Relaxed structures from a DFT study of interstitial O in a stack of monoclinic HfO2(001) between TaC(001) electrodes

They can include metastable forms and reference structures, such as a clean host or a free molecule. Learned potentials proposed many of the starting structures, and made any amorphous part.

A periodic cell (C65Hf60O120Ta65), relaxed in r2SCAN:
310
Lattice="11.465 0 0 0.1213 11.555 0 0.0955 0.932 28.1631" pbc="T T T"
Ta 11.357 0.464 0.035
C 10.879 2.703 0.032
C 3.836 3.537 0.002
C 1.217 5.353 0.006
Ta 3.377 5.705 0.038
Ta 5.167 8.56 0.029
Ta 9.765 9.368 0.018
C 9.155 0.05 0.07
Ta 4.234 1.327 0.072
Ta 8.787 2.323 0.089
Ta 1.596 3.135 0.087
Ta 6.089 3.927 0.078
Ta 7.945 6.642 0.056
Ta 0.86 7.563 0.064
C 4.859 10.69 0.087
Ta 7.11 11.202 0.09
Ta 10.506 4.967 0.206
Ta 5.622 6.225 2.138
C 11.347 0.471 2.236
Ta 2.072 0.903 2.215
C 4.291 1.346 2.223
Ta 6.526 1.812 2.199
C 1.655 3.125 2.237
Ta 3.885 3.569 2.238
C 6.07 4.021 2.243
C 3.456 5.794 2.207
C 7.865 6.698 2.209
C 0.838 7.58 2.222
Ta 3.036 8.022 2.212
C 5.261 8.471 2.194
Ta 7.492 8.904 2.176
C 9.679 9.367 2.218
Ta 0.413 9.83 2.236
C 2.629 10.241 2.203
C 7.056 11.133 2.237
C 8.718 2.252 2.26
Ta 10.902 2.636 2.26
Ta 8.235 4.497 2.269
C 10.5 4.922 2.254
Ta 1.303 5.353 2.265
Ta 10.097 7.194 2.253
Ta 4.825 10.688 2.261
Ta 9.289 11.553 2.255
C 2.084 0.911 4.449
Ta 4.3 1.347 4.441
C 6.503 1.799 4.448
Ta 1.637 3.134 4.449
C 3.866 3.571 4.444
Ta 6.09 4.026 4.448
Ta 3.471 5.805 4.425
C 5.664 6.244 4.424
Ta 7.862 6.698 4.439
C 3.042 8.013 4.419
Ta 5.268 8.464 4.437
C 7.468 8.913 4.438
C 0.421 9.803 4.443
C 4.834 10.684 4.44
Ta 11.358 0.486 4.475
Ta 8.708 2.246 4.474
C 10.918 2.689 4.498
C 8.294 4.471 4.457
Ta 10.499 4.907 4.47
C 1.244 5.349 4.462
C 10.084 7.139 4.468
Ta 0.826 7.56 4.464
Ta 9.668 9.358 4.461
Ta 2.63 10.228 4.461
Ta 7.036 11.137 4.455
C 9.257 11.586 4.471
Ta 3.067 7.972 6.618
C 5.264 8.459 6.648
Ta 0.39 9.807 6.642
Ta 4.856 10.669 6.621
C 11.349 0.464 6.709
Ta 2.086 0.94 6.681
C 4.286 1.353 6.656
Ta 6.497 1.821 6.696
C 8.709 2.245 6.686
C 1.659 3.131 6.701
Ta 3.853 3.595 6.652
C 6.074 4.023 6.65
Ta 8.287 4.471 6.653
C 10.495 4.917 6.702
Ta 1.256 5.331 6.668
C 3.454 5.79 6.671
Ta 5.673 6.232 6.705
C 7.871 6.69 6.658
Ta 10.043 7.16 6.697
C 0.819 7.571 6.66
Ta 7.479 8.929 6.694
C 9.671 9.368 6.688
C 2.627 10.226 6.672
C 7.043 11.141 6.663
Ta 9.257 11.57 6.692
Ta 10.913 2.677 6.777
Ta 4.217 1.303 8.818
Ta 8.727 2.223 8.845
C 3.853 3.576 8.836
Ta 6.055 4 8.81
C 8.278 4.472 8.84
Ta 7.894 6.639 8.845
Ta 0.813 7.564 8.819
C 3.02 7.973 8.827
Ta 5.291 8.509 8.824
C 0.447 9.79 8.836
Ta 2.651 10.112 8.754
Ta 6.982 11.157 8.837
Ta 11.443 0.456 8.88
C 2.133 0.908 8.932
C 6.469 1.824 8.922
Ta 1.66 3.189 8.91
Ta 10.494 4.916 8.852
Ta 3.402 5.82 8.881
C 5.67 6.22 8.944
Ta 9.688 9.456 8.859
C 4.809 10.655 8.885
C 1.243 5.354 8.952
C 10.028 7.132 8.991
C 7.485 8.97 8.966
C 9.264 11.591 8.96
C 10.886 2.695 9.173
O 4.352 1.508 10.905
O 7.834 6.467 10.919
O 0.314 7.599 10.87
O 5.553 8.278 10.878
O 8.387 2.327 10.974
O 3.714 5.702 11.009
O 6.71 11.404 10.955
O 0.885 11.658 10.979
Hf 6.347 1.931 11.144
O 1.779 3.001 11.084
O 6.03 4.019 11.099
Hf 5.798 6.12 11.142
O 9.955 9.656 11.112
O 2.915 8.979 11.21
O 10.304 5.109 11.347
Hf 9.783 7.074 11.43
Hf 10.094 3.086 11.5
Hf 2.518 1.08 11.62
Hf 7.998 10.079 11.683
Hf 2.69 4.423 12.234
Hf 1.591 8.018 12.237
Hf 4.572 9.19 12.322
Hf 11.005 11.054 12.272
O 10.685 1.505 12.559
O 8.386 8.287 12.557
O 3.674 11.013 12.621
O 1.779 6.114 12.802
O 8.828 11.474 12.778
O 3.253 2.555 13.18
O 5.486 7.292 13.212
O 0.849 9.646 13.187
O 6.444 9.888 13.293
O 9.07 3.209 13.422
O 11.007 7.34 13.442
O 1.526 0.658 13.484
O 6 1.617 13.543
O 4.228 4.896 13.606
O 1.107 3.961 13.769
O 3.282 8.523 13.82
O 8.18 6.18 13.987
Hf 7.3 7.944 14.235
Hf 9.471 1.29 14.311
Hf 2.517 10.583 14.348
Hf 4.9 3.158 14.423
Hf 0.441 5.796 14.443
O 10.665 11.008 14.386
Hf 1.656 2.277 14.743
Hf 6.302 11.426 14.699
Hf 4.145 6.697 14.783
Hf 8.496 4.489 14.863
Hf 10.92 9.074 14.887
O 11.158 1.971 15.178
O 6.546 4.054 15.199
O 8.951 8.797 15.187
O 4.35 11.077 15.171
O 2.11 6.397 15.304
O 8.171 11.757 15.581
O 10.462 4.809 15.668
O 3.557 2.49 15.777
O 5.986 7.027 15.786
O 1.346 9.433 15.804
O 8.871 2.595 16.037
O 6.64 9.572 15.985
O 2.09 11.897 16.035
O 11.309 7.216 16.109
O 4.332 4.996 16.199
O 5.8 1.082 16.422
O 3.698 7.905 16.521
O 1.309 3.326 16.593
O 8.217 5.455 16.75
Hf 8.525 9.809 16.949
Hf 3.832 0.582 16.994
Hf 10.76 2.924 16.974
Hf 1.716 7.552 17.043
Hf 6.196 5.214 17.085
Hf 7.56 1.601 17.33
Hf 9.957 6.242 17.431
Hf 5.413 8.541 17.382
Hf 0.756 10.81 17.366
Hf 3.041 3.953 17.456
O 11.159 1.045 17.693
O 6.665 3.39 17.846
O 8.958 8.006 17.778
O 4.486 10.356 17.797
O 2.176 5.782 17.908
O 8.595 11.481 18.253
O 3.903 2.227 18.356
O 10.844 4.556 18.363
O 6.274 6.848 18.431
O 1.718 9.167 18.407
O 9.28 2.494 18.628
O 2.498 11.711 18.61
O 0.159 7.11 18.74
O 7.059 9.414 18.651
O 4.768 4.765 18.814
O 6.499 1.247 19.168
O 4.3 8.203 19.205
O 11.241 10.539 19.22
O 1.978 3.63 19.259
O 8.933 5.947 19.341
Hf 10.129 0.763 19.553
Hf 3.372 10.02 19.602
Hf 5.643 3.059 19.673
Hf 1.083 5.439 19.674
Hf 7.944 7.728 19.657
Hf 2.404 1.771 19.969
Hf 9.37 4.101 20.013
Hf 7.109 11.026 20.013
Hf 4.821 6.461 20.106
Hf 0.192 8.743 20.084
O 0.386 1.498 20.344
O 9.652 8.535 20.374
O 5.112 10.704 20.431
O 7.383 3.682 20.532
O 2.832 6.058 20.535
O 4.279 2.077 20.932
O 8.98 11.296 20.89
O 11.242 4.378 20.98
O 6.707 6.676 21.075
O 2.095 9.019 21.05
O 9.596 2.203 21.229
O 2.799 11.482 21.188
O 7.359 9.18 21.279
O 0.575 6.826 21.378
O 5.174 4.476 21.534
O 2.02 2.784 21.833
O 4.417 7.601 21.828
O 6.736 12.181 21.87
O 9.041 4.94 21.967
O 11.263 9.736 21.965
Hf 11.475 2.474 22.234
Hf 4.723 11.8 22.184
Hf 2.469 7.175 22.309
Hf 9.214 9.491 22.26
Hf 7.088 4.745 22.366
Hf 8.316 1.429 22.61
Hf 3.681 3.469 22.611
Hf 10.804 5.713 22.701
Hf 1.559 10.525 22.659
O 9.654 7.471 22.794
Hf 6.156 8.145 22.758
O 3.132 5.415 23.143
O 0.604 12.281 23.08
O 5.306 10.081 23.18
O 4.548 1.861 23.516
O 7.255 3.036 23.488
O 9.159 11.287 23.462
O 0.225 4.032 23.562
O 6.942 6.338 23.708
O 2.429 8.829 23.722
O 3.244 11.41 23.689
O 9.946 2.144 23.846
O 7.851 8.996 23.888
O 1.037 6.655 24.05
O 4.966 7.909 24.415
O 2.777 3.315 24.522
O 9.819 5.384 24.61
Hf 8.805 7.12 24.637
O 0.59 10.331 24.588
Hf 4.066 9.761 24.79
Hf 10.701 11.8 24.805
Hf 2.252 5.221 25.021
Hf 3.256 1.444 25.159
Hf 0.696 8.43 25.152
O 10.312 8.155 25.291
Hf 10.616 3.539 25.4
Hf 6.771 2.705 25.899
Hf 5.674 6.673 25.876
Hf 7.615 10.145 25.866
O 7.235 12.15 25.925
O 11.358 1.644 25.997
O 6.184 4.746 25.99
O 3.591 6.327 25.995
O 4.761 2.126 26.128
O 8.754 3.149 26.122
O 0.912 4.335 26.132
O 7.558 7.725 26.105
O 5.58 9.778 26.08
O 9.62 10.633 26.06
O 3.11 11.168 26.078
C 2.196 1.854 28.017
C 6.635 2.717 28.123
C 5.717 7.119 28.064
C 3.156 8.949 28.068
C 7.586 9.894 28.077
C 0.534 10.746 28.093
Ta 2.702 11.183 28.144
C 8.407 5.42 28.16
C 10.178 8.072 28.157

A periodic cell (C65Hf60O121Ta65), relaxed in HSE06:
311
Lattice="11.465 0 0 0.1213 11.555 0 0.0955 0.932 28.1631" pbc="T T T"
Ta 11.352 0.467 0.045
C 10.879 2.705 0.041
C 3.834 3.539 0.008
C 8.311 4.49 0.008
C 1.215 5.353 0.016
C 10.079 7.141 -0.002
Ta 5.157 8.574 0.041
Ta 9.766 9.366 0.03
C 9.15 0.053 0.081
Ta 4.229 1.331 0.085
Ta 8.786 2.326 0.102
Ta 1.588 3.136 0.098
Ta 6.092 3.924 0.089
Ta 3.374 5.703 0.051
Ta 7.946 6.641 0.067
Ta 0.859 7.563 0.08
C 4.853 10.69 0.097
Ta 7.107 11.209 0.101
Ta 10.503 4.968 0.217
Ta 5.611 6.222 2.149
C 11.342 0.474 2.24
Ta 2.065 0.913 2.226
C 4.286 1.347 2.225
Ta 6.525 1.816 2.202
C 1.651 3.127 2.242
Ta 3.881 3.577 2.245
C 6.067 4.023 2.247
C 3.451 5.795 2.212
C 7.861 6.7 2.211
C 0.835 7.58 2.227
Ta 3.029 8.015 2.217
C 5.257 8.475 2.197
Ta 7.495 8.907 2.192
C 9.676 9.368 2.221
Ta 0.403 9.837 2.242
C 2.626 10.243 2.204
C 7.053 11.134 2.241
C 8.714 2.255 2.263
Ta 10.897 2.637 2.264
Ta 8.23 4.503 2.278
C 10.496 4.924 2.258
Ta 1.304 5.345 2.272
Ta 10.101 7.196 2.255
Ta 4.823 10.692 2.271
Ta 9.286 11.55 2.261
C 2.078 0.913 4.445
Ta 4.295 1.341 4.436
C 6.497 1.8 4.444
Ta 1.626 3.139 4.447
C 3.86 3.574 4.441
Ta 6.091 4.021 4.441
Ta 3.466 5.812 4.42
C 5.657 6.246 4.418
Ta 7.858 6.697 4.436
C 3.035 8.013 4.416
Ta 5.258 8.471 4.439
C 7.465 8.916 4.435
C 0.417 9.807 4.441
C 4.828 10.685 4.436
Ta 11.354 0.492 4.472
Ta 8.706 2.249 4.472
C 10.915 2.69 4.493
C 8.289 4.472 4.454
Ta 10.492 4.909 4.468
C 1.24 5.35 4.46
C 10.081 7.142 4.466
Ta 0.825 7.558 4.456
Ta 9.668 9.358 4.456
Ta 2.624 10.223 4.457
Ta 7.029 11.143 4.453
C 9.253 11.588 4.466
C 4.281 1.354 6.647
Ta 3.846 3.592 6.636
C 6.069 4.023 6.636
Ta 8.284 4.475 6.634
C 7.865 6.689 6.645
Ta 3.061 7.978 6.607
C 5.258 8.461 6.642
Ta 0.379 9.803 6.631
Ta 4.852 10.677 6.604
C 11.343 0.466 6.699
Ta 2.083 0.94 6.662
Ta 6.487 1.832 6.685
C 8.703 2.245 6.676
C 1.653 3.133 6.693
C 10.49 4.92 6.692
Ta 1.25 5.335 6.655
C 3.447 5.791 6.661
Ta 5.669 6.22 6.689
Ta 10.033 7.162 6.692
C 0.813 7.572 6.655
Ta 7.478 8.927 6.674
C 9.665 9.369 6.675
C 2.621 10.225 6.658
C 7.036 11.143 6.653
Ta 9.248 11.565 6.676
Ta 10.906 2.684 6.765
Ta 2.642 10.117 8.73
Ta 4.205 1.3 8.802
Ta 8.724 2.224 8.824
C 3.849 3.576 8.814
Ta 6.051 3.998 8.793
C 8.269 4.472 8.823
Ta 10.483 4.911 8.839
Ta 7.873 6.627 8.817
Ta 0.819 7.566 8.808
C 3.01 7.974 8.816
Ta 5.274 8.512 8.806
Ta 9.682 9.465 8.841
C 0.439 9.795 8.824
Ta 6.97 11.156 8.816
Ta 11.443 0.462 8.859
C 2.125 0.908 8.908
C 6.461 1.821 8.901
Ta 1.651 3.194 8.895
C 1.238 5.352 8.935
Ta 3.401 5.822 8.862
C 5.658 6.222 8.919
C 7.477 8.976 8.943
C 4.801 10.657 8.868
C 9.255 11.59 8.94
C 10.017 7.134 8.97
C 10.885 2.692 9.149
O 4.348 1.497 10.886
O 7.821 6.464 10.886
O 0.316 7.59 10.856
O 5.542 8.269 10.858
O 6.714 11.402 10.927
O 8.379 2.332 10.951
O 3.71 5.685 10.992
O 0.895 11.669 10.969
Hf 6.341 1.927 11.109
O 1.8 3 11.066
O 6.026 4.016 11.062
Hf 5.785 6.117 11.111
O 9.934 9.645 11.084
O 2.91 8.947 11.221
O 10.291 5.11 11.293
Hf 9.767 7.078 11.35
Hf 10.075 3.089 11.491
Hf 2.519 1.079 11.623
Hf 7.983 10.072 11.674
Hf 2.693 4.416 12.234
Hf 1.574 8.005 12.245
Hf 10.991 11.052 12.235
Hf 4.563 9.171 12.314
O 10.681 1.504 12.538
O 8.392 8.271 12.528
O 3.671 10.994 12.614
O 8.819 11.474 12.746
O 1.782 6.107 12.809
O 3.257 2.562 13.179
O 5.481 7.287 13.202
O 0.836 9.649 13.179
O 6.448 9.88 13.284
O 9.083 3.206 13.418
O 1.551 0.663 13.49
O 11.059 7.37 13.473
O 5.997 1.616 13.557
O 4.233 4.892 13.603
O 1.111 3.96 13.769
O 3.28 8.517 13.82
O 8.183 6.154 13.975
Hf 7.317 7.914 14.209
Hf 9.484 1.277 14.295
Hf 2.527 10.577 14.346
O 10.657 11.003 14.313
Hf 4.905 3.157 14.428
Hf 0.459 5.794 14.458
Hf 1.659 2.276 14.748
Hf 6.307 11.416 14.703
Hf 4.153 6.691 14.783
Hf 8.504 4.476 14.871
Hf 10.94 9.071 14.88
O 11.165 1.95 15.19
O 6.553 4.049 15.203
O 8.94 8.77 15.165
O 4.353 11.084 15.169
O 2.12 6.386 15.319
O 8.18 11.754 15.578
O 10.47 4.817 15.672
O 3.561 2.485 15.779
O 5.992 7.024 15.779
O 1.382 9.418 15.795
O 8.887 2.587 16.036
O 6.628 9.583 15.995
O 2.105 11.893 16.042
O 11.318 7.232 16.125
O 4.344 4.987 16.199
O 5.813 1.069 16.428
O 3.712 7.892 16.523
O 1.316 3.335 16.587
O 8.226 5.439 16.75
O 10.55 10 16.753
Hf 3.852 0.585 16.993
Hf 10.771 2.921 16.981
Hf 1.735 7.556 17.046
Hf 8.515 9.802 16.951
Hf 6.205 5.214 17.083
Hf 7.571 1.604 17.34
Hf 9.958 6.244 17.44
Hf 5.415 8.543 17.385
Hf 0.816 10.838 17.417
Hf 3.044 3.958 17.463
O 11.203 1.076 17.743
O 8.922 7.975 17.775
O 4.48 10.353 17.806
O 6.665 3.387 17.85
O 2.181 5.784 17.919
O 8.588 11.485 18.272
O 3.899 2.227 18.362
O 10.845 4.557 18.37
O 6.269 6.849 18.433
O 1.732 9.161 18.423
O 9.286 2.494 18.631
O 7.071 9.416 18.645
O 2.503 11.708 18.616
O 0.165 7.116 18.749
O 4.775 4.764 18.815
O 6.499 1.249 19.171
O 4.308 8.204 19.212
O 1.983 3.632 19.261
O 8.942 5.946 19.345
O 11.312 10.575 19.305
Hf 10.145 0.765 19.569
Hf 3.382 10.012 19.615
Hf 5.647 3.056 19.673
Hf 1.086 5.441 19.678
Hf 7.949 7.723 19.656
Hf 2.403 1.776 19.982
Hf 9.374 4.1 20.019
Hf 7.116 11.029 20.018
Hf 4.822 6.458 20.111
Hf 0.199 8.746 20.109
O 0.393 1.518 20.371
O 9.654 8.551 20.372
O 5.119 10.707 20.438
O 7.385 3.688 20.532
O 2.834 6.06 20.547
O 4.277 2.082 20.939
O 8.98 11.306 20.906
O 11.244 4.386 20.988
O 6.704 6.678 21.075
O 2.101 9.023 21.07
O 9.604 2.207 21.236
O 2.81 11.482 21.195
O 7.365 9.178 21.28
O 0.585 6.825 21.388
O 5.179 4.474 21.54
O 2.025 2.791 21.839
O 4.421 7.597 21.835
O 6.739 12.18 21.871
O 9.045 4.94 21.966
O 11.267 9.715 21.995
Hf 11.481 2.478 22.244
Hf 4.728 11.799 22.189
Hf 2.477 7.175 22.317
Hf 9.217 9.492 22.265
Hf 7.094 4.747 22.362
Hf 8.321 1.428 22.612
Hf 3.684 3.472 22.617
Hf 10.803 5.716 22.708
Hf 1.56 10.53 22.672
O 9.649 7.468 22.796
Hf 6.157 8.15 22.765
O 0.605 12.284 23.096
O 3.136 5.413 23.158
O 5.305 10.081 23.194
O 4.543 1.857 23.52
O 7.26 3.036 23.476
O 9.159 11.288 23.473
O 0.217 4.034 23.572
O 6.945 6.343 23.708
O 2.427 8.834 23.736
O 3.25 11.405 23.697
O 9.947 2.138 23.855
O 7.852 8.994 23.893
O 1.05 6.656 24.06
O 4.971 7.911 24.424
O 2.784 3.315 24.528
O 9.82 5.39 24.611
Hf 8.802 7.123 24.638
O 0.587 10.332 24.595
Hf 4.065 9.76 24.803
Hf 10.698 11.8 24.816
Hf 2.258 5.22 25.035
Hf 3.268 1.446 25.163
Hf 0.691 8.431 25.155
O 10.311 8.154 25.287
Hf 10.615 3.54 25.409
Hf 6.771 2.712 25.931
Hf 5.672 6.681 25.895
Hf 7.614 10.143 25.89
O 11.344 1.647 26.012
O 6.187 4.755 26.013
O 3.597 6.327 26.009
O 7.228 12.147 25.96
O 4.761 2.136 26.143
O 8.753 3.156 26.136
O 0.915 4.332 26.139
O 7.563 7.724 26.118
O 5.58 9.766 26.098
O 9.613 10.635 26.076
O 3.12 11.179 26.087
C 2.191 1.857 28.038
C 6.633 2.719 28.14
C 5.716 7.12 28.082
C 3.155 8.954 28.076
C 7.582 9.895 28.096
C 0.529 10.751 28.105
Ta 2.699 11.186 28.157

A periodic cell (C65Hf60O120Ta65), relaxed in HSE06:
310
Lattice="11.465 0 0 0.1213 11.555 0 0.0955 0.932 28.1631" pbc="T T T"
Ta 11.354 0.466 0.045
C 10.881 2.704 0.043
C 3.837 3.539 0.01
C 8.314 4.489 0.01
C 1.217 5.353 0.018
C 10.081 7.141 0.005
Ta 5.158 8.573 0.043
Ta 9.768 9.366 0.032
C 9.152 0.052 0.082
Ta 4.231 1.33 0.086
Ta 8.79 2.326 0.103
Ta 1.589 3.135 0.1
Ta 6.095 3.924 0.092
Ta 3.376 5.702 0.053
Ta 7.948 6.641 0.07
Ta 0.862 7.564 0.081
C 4.855 10.69 0.098
Ta 7.109 11.208 0.102
Ta 10.506 4.968 0.219
C 11.345 0.474 2.242
Ta 2.068 0.912 2.227
C 4.289 1.347 2.227
Ta 6.528 1.815 2.204
C 1.654 3.127 2.243
Ta 3.884 3.577 2.247
C 6.069 4.022 2.25
C 3.453 5.795 2.214
Ta 5.614 6.222 2.152
C 7.864 6.7 2.214
C 0.838 7.58 2.229
Ta 3.032 8.015 2.219
C 5.26 8.475 2.2
Ta 7.498 8.907 2.193
C 9.679 9.367 2.223
Ta 0.405 9.837 2.244
C 2.628 10.243 2.206
C 7.056 11.134 2.244
C 8.717 2.255 2.265
Ta 10.9 2.636 2.266
Ta 8.233 4.503 2.28
C 10.499 4.924 2.26
Ta 1.306 5.345 2.273
Ta 10.104 7.197 2.258
Ta 4.826 10.692 2.273
Ta 9.289 11.55 2.264
C 2.081 0.913 4.447
Ta 4.298 1.342 4.438
C 6.501 1.8 4.447
Ta 1.631 3.139 4.45
C 3.864 3.574 4.444
Ta 6.094 4.021 4.444
Ta 3.469 5.812 4.422
C 5.661 6.246 4.421
Ta 7.862 6.697 4.438
C 3.039 8.014 4.419
Ta 5.263 8.472 4.441
C 7.468 8.916 4.438
C 0.421 9.807 4.443
C 4.832 10.685 4.438
Ta 11.359 0.492 4.474
Ta 8.709 2.249 4.474
C 10.919 2.69 4.495
C 8.293 4.472 4.457
Ta 10.496 4.909 4.472
C 1.244 5.35 4.462
C 10.084 7.142 4.468
Ta 0.828 7.558 4.458
Ta 9.671 9.358 4.458
Ta 2.629 10.225 4.459
Ta 7.032 11.143 4.456
C 9.256 11.588 4.468
C 4.285 1.354 6.649
Ta 3.852 3.594 6.639
C 6.073 4.024 6.638
Ta 8.287 4.475 6.638
C 7.87 6.69 6.65
Ta 3.065 7.979 6.61
C 5.263 8.461 6.645
Ta 0.385 9.805 6.633
Ta 4.855 10.676 6.607
C 11.348 0.466 6.701
Ta 2.086 0.939 6.668
Ta 6.493 1.833 6.688
C 8.707 2.246 6.678
C 1.657 3.134 6.695
C 10.494 4.92 6.694
Ta 1.255 5.336 6.658
C 3.452 5.792 6.664
Ta 5.672 6.222 6.692
Ta 10.039 7.163 6.692
C 0.818 7.573 6.656
Ta 7.483 8.928 6.678
C 9.669 9.37 6.678
C 2.625 10.225 6.66
C 7.041 11.143 6.656
Ta 9.255 11.565 6.679
Ta 10.909 2.683 6.767
Ta 2.647 10.116 8.733
Ta 4.211 1.301 8.803
Ta 8.727 2.223 8.826
C 3.854 3.577 8.817
Ta 6.057 4 8.796
C 8.274 4.474 8.827
Ta 10.489 4.912 8.841
Ta 7.886 6.632 8.824
Ta 0.82 7.565 8.81
C 3.015 7.975 8.818
Ta 5.281 8.513 8.809
Ta 9.687 9.464 8.843
C 0.445 9.794 8.826
Ta 6.975 11.157 8.82
Ta 11.446 0.463 8.863
C 2.13 0.909 8.915
C 6.466 1.822 8.903
Ta 1.657 3.194 8.896
C 1.243 5.353 8.938
Ta 3.404 5.823 8.864
C 5.665 6.224 8.921
C 7.483 8.976 8.948
C 4.806 10.657 8.872
C 9.261 11.591 8.942
C 10.025 7.135 8.973
C 10.888 2.693 9.151
O 4.351 1.498 10.888
O 7.83 6.474 10.894
O 0.318 7.589 10.857
O 5.543 8.271 10.863
O 6.727 11.407 10.933
O 8.382 2.329 10.953
O 3.717 5.688 10.992
O 0.884 11.674 10.969
Hf 6.343 1.931 11.109
O 1.802 3.004 11.068
O 6.032 4.019 11.063
Hf 5.791 6.121 11.11
O 9.948 9.653 11.094
O 2.913 8.955 11.219
O 10.293 5.107 11.302
Hf 9.778 7.077 11.379
Hf 10.076 3.088 11.495
Hf 2.518 1.083 11.616
Hf 7.997 10.074 11.677
Hf 2.697 4.422 12.235
Hf 1.578 8.012 12.242
Hf 4.565 9.179 12.317
Hf 11.002 11.056 12.255
O 10.679 1.507 12.549
O 8.397 8.281 12.547
O 3.67 11.002 12.618
O 1.799 6.117 12.815
O 8.84 11.465 12.762
O 3.256 2.563 13.179
O 5.483 7.304 13.214
O 0.846 9.653 13.181
O 6.45 9.889 13.285
O 9.076 3.21 13.418
O 11.039 7.343 13.45
O 1.54 0.666 13.48
O 5.994 1.619 13.559
O 4.238 4.896 13.602
O 1.114 3.965 13.765
O 3.276 8.525 13.821
O 8.173 6.172 13.99
Hf 7.306 7.936 14.223
Hf 9.479 1.284 14.304
Hf 2.517 10.582 14.342
Hf 4.902 3.16 14.43
O 10.665 11.007 14.365
Hf 0.455 5.796 14.453
Hf 1.657 2.277 14.744
Hf 6.298 11.424 14.704
Hf 4.146 6.698 14.785
Hf 8.499 4.485 14.868
Hf 10.923 9.076 14.885
O 11.161 1.969 15.18
O 6.552 4.051 15.206
O 8.953 8.793 15.187
O 4.347 11.076 15.173
O 2.119 6.392 15.318
O 8.169 11.765 15.574
O 10.464 4.814 15.669
O 3.555 2.486 15.778
O 5.985 7.029 15.786
O 1.342 9.436 15.804
O 8.88 2.593 16.035
O 6.648 9.574 15.989
O 2.093 11.893 16.034
O 11.32 7.214 16.114
O 4.341 4.988 16.198
O 5.801 1.071 16.428
O 3.704 7.903 16.521
O 1.312 3.332 16.587
O 8.222 5.453 16.748
Hf 8.533 9.808 16.946
Hf 3.833 0.581 16.994
Hf 10.767 2.925 16.973
Hf 1.725 7.552 17.046
Hf 6.202 5.215 17.083
Hf 7.562 1.604 17.331
Hf 9.959 6.246 17.436
Hf 5.416 8.545 17.385
Hf 0.755 10.811 17.369
Hf 3.042 3.955 17.46
O 11.169 1.05 17.703
O 6.665 3.388 17.849
O 8.961 8.008 17.783
O 4.485 10.354 17.805
O 2.181 5.783 17.918
O 8.592 11.482 18.25
O 3.899 2.228 18.359
O 10.84 4.558 18.365
O 6.27 6.851 18.431
O 1.715 9.169 18.409
O 9.288 2.491 18.628
O 2.505 11.709 18.613
O 0.167 7.106 18.745
O 7.065 9.412 18.654
O 4.775 4.764 18.814
O 6.504 1.247 19.168
O 4.299 8.202 19.204
O 11.235 10.535 19.213
O 1.975 3.625 19.255
O 8.934 5.947 19.333
Hf 10.13 0.76 19.55
Hf 3.372 10.015 19.603
Hf 5.643 3.054 19.671
Hf 1.085 5.434 19.677
Hf 7.945 7.726 19.656
Hf 2.401 1.768 19.975
Hf 9.37 4.102 20.014
Hf 7.105 11.025 20.017
Hf 4.818 6.461 20.108
Hf 0.19 8.743 20.088
O 0.387 1.486 20.357
O 9.652 8.53 20.384
O 5.112 10.701 20.439
O 7.383 3.686 20.529
O 2.833 6.054 20.545
O 4.274 2.077 20.935
O 8.973 11.304 20.891
O 11.239 4.378 20.982
O 6.701 6.679 21.073
O 2.09 9.019 21.054
O 9.6 2.206 21.23
O 2.805 11.477 21.193
O 7.365 9.177 21.284
O 0.582 6.819 21.384
O 5.176 4.469 21.538
O 2.019 2.786 21.83
O 4.417 7.597 21.832
O 6.734 12.175 21.87
O 9.041 4.953 21.956
O 11.263 9.745 21.955
Hf 11.477 2.469 22.236
Hf 4.723 11.794 22.189
Hf 2.472 7.172 22.313
Hf 9.216 9.49 22.261
Hf 7.091 4.746 22.359
Hf 8.317 1.427 22.605
Hf 3.678 3.468 22.612
Hf 10.801 5.711 22.706
Hf 1.556 10.527 22.666
O 9.669 7.478 22.81
Hf 6.154 8.148 22.767
O 0.61 12.284 23.101
O 3.132 5.41 23.155
O 5.303 10.079 23.196
O 4.538 1.855 23.517
O 7.262 3.035 23.468
O 9.159 11.286 23.464
O 0.211 4.026 23.563
O 6.945 6.341 23.706
O 2.423 8.832 23.727
O 3.246 11.401 23.697
O 9.944 2.132 23.851
O 7.855 8.99 23.893
O 1.05 6.651 24.058
O 4.968 7.907 24.425
O 2.78 3.312 24.524
O 9.814 5.382 24.603
Hf 8.802 7.121 24.639
O 0.567 10.317 24.578
Hf 4.061 9.756 24.804
Hf 10.694 11.798 24.813
Hf 2.261 5.217 25.035
Hf 3.267 1.444 25.162
Hf 0.687 8.422 25.155
O 10.312 8.13 25.319
Hf 10.614 3.536 25.403
Hf 6.771 2.71 25.937
Hf 5.673 6.68 25.898
Hf 7.612 10.14 25.894
O 11.342 1.644 26.01
O 6.189 4.756 26.015
O 3.597 6.324 26.01
O 7.229 12.145 25.964
O 4.76 2.135 26.141
O 8.754 3.154 26.136
O 0.911 4.335 26.134
O 7.563 7.723 26.12
O 5.577 9.764 26.098
O 9.612 10.631 26.073
O 3.116 11.177 26.087
C 2.192 1.857 28.039
C 6.635 2.719 28.143
C 5.718 7.119 28.085
C 3.157 8.954 28.079
C 7.584 9.894 28.098
C 0.531 10.75 28.105
Ta 2.701 11.187 28.159
